Relaxed crystal structures

AcFeO3 (Imma), relaxed in r2SCAN+U:
{"group": "Imma", "cell": {"a": 5.627, "b": 7.953, "c": 5.674}, "sites": [["Fe", "4a", 0, 0, 0], ["Ac", "4e", 0, 0.25, 0.4974], ["O", "4e", 0, 0.25, 0.9463], ["O", "8g", 0.25, 0.0284, 0.25]]}

AcScO3 (Pnma), no spin, relaxed in r2SCAN+U:
{"group": "Pnma", "cell": {"a": 5.832, "b": 8.213, "c": 5.809}, "sites": [["Ac", "4c", 0.0303, 0.25, 0.4931], ["Sc", "4a", 0, 0, 0], ["O", "4c", 0.4807, 0.25, 0.5783], ["O", "8d", 0.2154, 0.542, 0.7161]]}

FeTcO3 (Pna21), relaxed in HSE06:
{"group": "Pna2_1", "cell": {"a": 5.27, "b": 5.261, "c": 7.535}, "sites": [["Fe", "4a", 0.0295, 0.0103, 0], ["Tc", "4a", 0.0076, 0.5031, 0.2699], ["O", "4a", 0.0764, 0.6174, 0.5236], ["O", "4a", 0.1563, 0.1659, 0.7153], ["O", "4a", 0.2014, 0.1856, 0.3408]]}

Fe2O3 (Pbcn), relaxed in r2SCAN+U:
{"group": "Pbcn", "cell": {"a": 7.423, "b": 5.07, "c": 5.242}, "sites": [["Fe", "8d", 0.113, 0.2479, 0.0274], ["O", "4c", 0, 0.9527, 0.25], ["O", "8d", 0.1538, 0.393, 0.4001]]}

Ga2O3 (Pbcn), no spin, relaxed in r2SCAN+U:
{"group": "Pbcn", "cell": {"a": 7.35, "b": 4.996, "c": 5.11}, "sites": [["Ga", "8d", 0.1138, 0.2473, 0.0286], ["O", "4c", 0, 0.9526, 0.25], ["O", "8d", 0.1538, 0.3925, 0.3971]]}

LaFeO3 (Pnma), relaxed in HSE06:
{"group": "Pnma", "cell": {"a": 5.586, "b": 7.846, "c": 5.532}, "sites": [["La", "4c", 0.0369, 0.25, 0.4917], ["Fe", "4a", 0, 0, 0], ["O", "4c", 0.4818, 0.25, 0.578], ["O", "8d", 0.2137, 0.5418, 0.7146]]}
